Relaxed structures: Al4GeO8

A uniaxial stress strained Al4GeO8 along [100]. Positive strain is tensile. Indices refer to the conventional cell of the ordered crystal (C2/m). The atoms and the rest of the lattice relaxed, so that the only stress is the imposed one.

Al4GeO8 (C2/m), -2% uniaxial strain along [100], relaxed in r2SCAN:
{"group": "C2/m", "cell": {"a": 11.494, "b": 2.924, "c": 9.137, "beta": 124.09}, "sites": [["Al", "4i", 0.0393, 0.5, 0.7169], ["Al", "4i", 0.2401, 0, 0.6348], ["Ge", "2a", 0, 0, 0], ["O", "4i", 0.0656, 0.5, 0.9264], ["O", "4i", 0.1083, 0, 0.6916], ["O", "4i", 0.1436, 0.5, 0.4601], ["O", "4i", 0.1632, 0, 0.2223]]}

Al4GeO8 (C2/m), -2% uniaxial strain along [100], relaxed in PBEsol:
{"group": "C2/m", "cell": {"a": 11.5, "b": 2.934, "c": 9.157, "beta": 123.91}, "sites": [["Al", "4i", 0.0384, 0.5, 0.7165], ["Al", "4i", 0.2402, 0, 0.6347], ["Ge", "2a", 0, 0, 0], ["O", "4i", 0.0669, 0.5, 0.9277], ["O", "4i", 0.1084, 0, 0.692], ["O", "4i", 0.1441, 0.5, 0.4615], ["O", "4i", 0.1625, 0, 0.2233]]}

Al4GeO8 (C2/m), -1% uniaxial strain along [100], relaxed in r2SCAN:
{"group": "C2/m", "cell": {"a": 11.611, "b": 2.918, "c": 9.139, "beta": 124.35}, "sites": [["Al", "4i", 0.0386, 0.5, 0.7156], ["Al", "4i", 0.2399, 0, 0.6352], ["Ge", "2a", 0, 0, 0], ["O", "4i", 0.0635, 0.5, 0.9246], ["O", "4i", 0.1078, 0, 0.6907], ["O", "4i", 0.1439, 0.5, 0.4599], ["O", "4i", 0.1642, 0, 0.2214]]}

Al4GeO8 (C2/m), -1% uniaxial strain along [100], relaxed in PBEsol:
{"group": "C2/m", "cell": {"a": 11.617, "b": 2.928, "c": 9.157, "beta": 124.15}, "sites": [["Al", "4i", 0.0377, 0.5, 0.715], ["Al", "4i", 0.24, 0, 0.6353], ["Ge", "2a", 0, 0, 0], ["O", "4i", 0.0645, 0.5, 0.9255], ["O", "4i", 0.1077, 0, 0.6908], ["O", "4i", 0.1445, 0.5, 0.4611], ["O", "4i", 0.1638, 0, 0.2221]]}

Al4GeO8 (C2/m), +1% uniaxial strain along [100], relaxed in r2SCAN:
{"group": "C2/m", "cell": {"a": 11.845, "b": 2.904, "c": 9.15, "beta": 124.88}, "sites": [["Al", "4i", 0.0372, 0.5, 0.7135], ["Al", "4i", 0.2392, 0, 0.636], ["Ge", "2a", 0, 0, 0], ["O", "4i", 0.0596, 0.5, 0.9213], ["O", "4i", 0.1069, 0, 0.6898], ["O", "4i", 0.1445, 0.5, 0.4597], ["O", "4i", 0.1658, 0, 0.2198]]}

Al4GeO8 (C2/m), +1% uniaxial strain along [100], relaxed in PBEsol:
{"group": "C2/m", "cell": {"a": 11.852, "b": 2.915, "c": 9.165, "beta": 124.72}, "sites": [["Al", "4i", 0.0365, 0.5, 0.7129], ["Al", "4i", 0.2395, 0, 0.636], ["Ge", "2a", 0, 0, 0], ["O", "4i", 0.0607, 0.5, 0.9222], ["O", "4i", 0.107, 0, 0.6898], ["O", "4i", 0.145, 0.5, 0.4606], ["O", "4i", 0.1656, 0, 0.2204]]}

Al4GeO8 (C2/m), +2% uniaxial strain along [100], relaxed in r2SCAN:
{"group": "C2/m", "cell": {"a": 11.963, "b": 2.897, "c": 9.157, "beta": 125.14}, "sites": [["Al", "4i", 0.0364, 0.5, 0.7125], ["Al", "4i", 0.2387, 0, 0.6364], ["Ge", "2a", 0, 0, 0], ["O", "4i", 0.0577, 0.5, 0.9198], ["O", "4i", 0.1065, 0, 0.6894], ["O", "4i", 0.1447, 0.5, 0.4598], ["O", "4i", 0.1664, 0, 0.219]]}

Al4GeO8 (C2/m), +2% uniaxial strain along [100], relaxed in PBEsol:
{"group": "C2/m", "cell": {"a": 11.969, "b": 2.909, "c": 9.17, "beta": 124.97}, "sites": [["Al", "4i", 0.0358, 0.5, 0.7117], ["Al", "4i", 0.2391, 0, 0.6365], ["Ge", "2a", 0, 0, 0], ["O", "4i", 0.0587, 0.5, 0.9205], ["O", "4i", 0.1065, 0, 0.6893], ["O", "4i", 0.1453, 0.5, 0.4606], ["O", "4i", 0.1663, 0, 0.2195]]}

Al4GeO8 (C2/m), +2% uniaxial strain along [100], other dimensions held, relaxed in r2SCAN:
{"group": "C2/m", "cell": {"a": 11.963, "b": 2.911, "c": 9.203, "beta": 125.15}, "sites": [["Al", "4i", 0.0365, 0.5, 0.713], ["Al", "4i", 0.2387, 0, 0.6363], ["Ge", "2a", 0, 0, 0], ["O", "4i", 0.0575, 0.5, 0.9197], ["O", "4i", 0.1063, 0, 0.6897], ["O", "4i", 0.1447, 0.5, 0.46], ["O", "4i", 0.1664, 0, 0.2193]]}

Al4GeO8 (C2/m), +2% uniaxial strain along [100], other dimensions held, relaxed in PBEsol:
{"group": "C2/m", "cell": {"a": 11.969, "b": 2.922, "c": 9.218, "beta": 124.95}, "sites": [["Al", "4i", 0.0358, 0.5, 0.7121], ["Al", "4i", 0.2391, 0, 0.6365], ["Ge", "2a", 0, 0, 0], ["O", "4i", 0.0584, 0.5, 0.9203], ["O", "4i", 0.1063, 0, 0.6895], ["O", "4i", 0.1453, 0.5, 0.4608], ["O", "4i", 0.1663, 0, 0.2198]]}
